Relaxed structures from a DFT study of CH2CNHCH adsorbed on Co/Si-terminated CoSi(100)

They can include metastable forms and reference structures, such as a clean host or a free molecule. Learned potentials proposed many of the starting structures, and made any amorphous part.

A slab (C3Co48H4NSi48), relaxed in rev-vdW-DF2 with the first 48 atoms held:
104
Lattice="12.4992 0 0 -3.1248 9.3744 0 0 0 25" pbc="T T F"
Co 0 2.219 6
Co 6.25 2.219 6
Co 3.125 5.344 6
Co 9.374 5.344 6
Co 0 8.469 6
Co 6.25 8.469 6
Si 0.983 0 6.055
Si 7.232 0 6.055
Si 4.107 3.125 6.055
Si 10.357 3.125 6.055
Si 0.983 6.25 6.055
Si 7.232 6.25 6.055
Si 4.687 0.58 6.874
Si 10.937 0.58 6.874
Co 2.468 1.562 6.929
Co 8.718 1.562 6.929
Si 1.562 3.704 6.874
Si 7.812 3.704 6.874
Co -0.657 4.687 6.929
Co 5.593 4.687 6.929
Si -1.562 6.829 6.874
Si 4.687 6.829 6.874
Co 2.468 7.812 6.929
Co 8.718 7.812 6.929
Co 4.687 2.468 8.21
Co 10.937 2.468 8.21
Co 1.562 5.593 8.21
Co 7.812 5.593 8.21
Co -1.562 8.718 8.21
Co 4.687 8.718 8.21
Si 0.58 1.562 8.264
Si 6.829 1.562 8.264
Si 3.704 4.687 8.264
Si 9.954 4.687 8.264
Si 0.58 7.812 8.264
Si 6.829 7.812 8.264
Co 5.344 0 9.139
Co 11.594 0 9.139
Si 3.125 0.983 9.084
Si 9.374 0.983 9.084
Co 2.219 3.125 9.139
Co 8.469 3.125 9.139
Si 0 4.107 9.084
Si 6.25 4.107 9.084
Co -0.906 6.25 9.139
Co 5.344 6.25 9.139
Si 3.125 7.232 9.084
Si 9.374 7.232 9.084
Co 0.019 2.216 10.43
Co 6.269 2.218 10.416
Co 9.385 5.339 10.425
Co 3.138 5.354 10.432
Co 0.017 8.47 10.418
Co 6.259 8.464 10.426
Si 7.234 0 10.492
Si 4.106 3.136 10.472
Si 10.361 3.122 10.494
Si 0.989 6.25 10.497
Si 7.23 6.25 10.493
Si -2.14 9.368 10.487
Si 4.709 0.575 11.288
Si 10.94 0.569 11.303
Co 2.475 1.542 11.35
Co 8.742 1.536 11.306
Si 1.591 3.688 11.337
Si 7.819 3.696 11.299
Co -0.635 4.657 11.31
Co 5.605 4.669 11.303
Si -1.553 6.802 11.3
Si 4.686 6.82 11.316
Co 8.732 7.784 11.311
Co 2.466 7.823 11.358
Co 4.7 2.477 12.541
Co 10.995 2.498 12.622
Co 1.611 5.608 12.62
Co 7.849 5.612 12.61
Co -1.531 8.692 12.593
Co 4.728 8.736 12.61
Si 0.601 1.546 12.791
Si 6.851 1.553 12.818
Si 3.725 4.652 12.844
Si 9.976 4.669 12.844
Si 6.852 7.794 12.841
Si 0.631 7.756 12.883
Si 3.163 0.767 13.444
Co 8.45 3.073 13.405
Co -0.913 6.179 13.419
Co 5.323 6.19 13.42
Co 8.459 9.325 13.405
Si 9.466 0.951 13.476
Si 0.103 4.08 13.472
Si 6.331 4.051 13.452
Si 3.214 7.217 13.519
Si 9.456 7.181 13.472
Co 2.228 9.358 13.528
Co 2.247 3.052 13.581
C 3.024 1.648 15.073
C 5.295 0.84 15.17
H 0.962 2.021 15.6
C 1.97 2.439 15.573
N 4.308 1.611 15.669
H 6.185 0.86 15.821
H 2.183 3.15 16.382
H 4.453 2.133 16.538

A slab (C3Co48H4NSi48), relaxed in rev-vdW-DF2 with the first 48 atoms held:
104
Lattice="12.4992 0 0 -3.1248 9.3744 0 0 0 25" pbc="T T F"
Co 0 2.219 6
Co 6.25 2.219 6
Co 3.125 5.344 6
Co 9.374 5.344 6
Co 0 8.469 6
Co 6.25 8.469 6
Si 0.983 0 6.055
Si 7.232 0 6.055
Si 4.107 3.125 6.055
Si 10.357 3.125 6.055
Si 0.983 6.25 6.055
Si 7.232 6.25 6.055
Si 4.687 0.58 6.874
Si 10.937 0.58 6.874
Co 2.468 1.562 6.929
Co 8.718 1.562 6.929
Si 1.562 3.704 6.874
Si 7.812 3.704 6.874
Co -0.657 4.687 6.929
Co 5.593 4.687 6.929
Si -1.562 6.829 6.874
Si 4.687 6.829 6.874
Co 2.468 7.812 6.929
Co 8.718 7.812 6.929
Co 4.687 2.468 8.21
Co 10.937 2.468 8.21
Co 1.562 5.593 8.21
Co 7.812 5.593 8.21
Co -1.562 8.718 8.21
Co 4.687 8.718 8.21
Si 0.58 1.562 8.264
Si 6.829 1.562 8.264
Si 3.704 4.687 8.264
Si 9.954 4.687 8.264
Si 0.58 7.812 8.264
Si 6.829 7.812 8.264
Co 5.344 0 9.139
Co 11.594 0 9.139
Si 3.125 0.983 9.084
Si 9.374 0.983 9.084
Co 2.219 3.125 9.139
Co 8.469 3.125 9.139
Si 0 4.107 9.084
Si 6.25 4.107 9.084
Co -0.906 6.25 9.139
Co 5.344 6.25 9.139
Si 3.125 7.232 9.084
Si 9.374 7.232 9.084
Co 0.016 2.216 10.425
Co 6.253 2.23 10.431
Co 3.139 5.341 10.422
Co 9.404 5.354 10.421
Co 0.012 8.46 10.427
Co 6.254 8.468 10.403
Si 7.225 0.008 10.479
Si 4.104 3.13 10.513
Si 10.363 3.126 10.487
Si 0.987 6.242 10.503
Si 7.241 6.25 10.475
Si -2.148 9.368 10.509
Si 4.685 0.564 11.309
Si 10.949 0.582 11.306
Co 2.477 1.525 11.32
Co 8.726 1.547 11.293
Si 1.579 3.688 11.308
Si 7.817 3.683 11.298
Co -0.626 4.65 11.317
Si -1.537 6.807 11.306
Si 4.692 6.824 11.299
Co 2.484 7.779 11.32
Co 5.59 4.7 11.352
Co 8.737 7.795 11.36
Co 4.729 2.476 12.63
Co 10.971 2.487 12.604
Co 1.647 5.607 12.627
Co 7.873 5.571 12.554
Co -1.553 8.69 12.622
Co 4.715 8.745 12.581
Si 6.835 7.831 12.676
Si 6.855 1.542 12.846
Si 9.985 4.658 12.845
Si 0.588 1.519 12.889
Si 3.784 4.683 12.927
Si 0.594 7.789 12.858
Co 2.219 3.066 13.402
Co 8.45 3.074 13.425
Co -0.891 6.168 13.409
Co 2.212 9.306 13.418
Si 3.198 0.924 13.476
Si 9.427 0.968 13.458
Si 0.116 4.047 13.468
Si 6.352 4.069 13.49
Co 5.509 6.235 13.54
Si 3.252 7.201 13.48
Co 8.377 9.319 13.517
Si 9.447 7.087 13.567
C 8.432 7.882 14.981
C 6.169 6.71 15.201
C 8.924 9.11 15.501
H -2.5 9.29 15.546
N 7.259 7.346 15.639
H 5.537 6.442 16.065
H 11.455 0.273 16.25
H 7.305 7.513 16.647
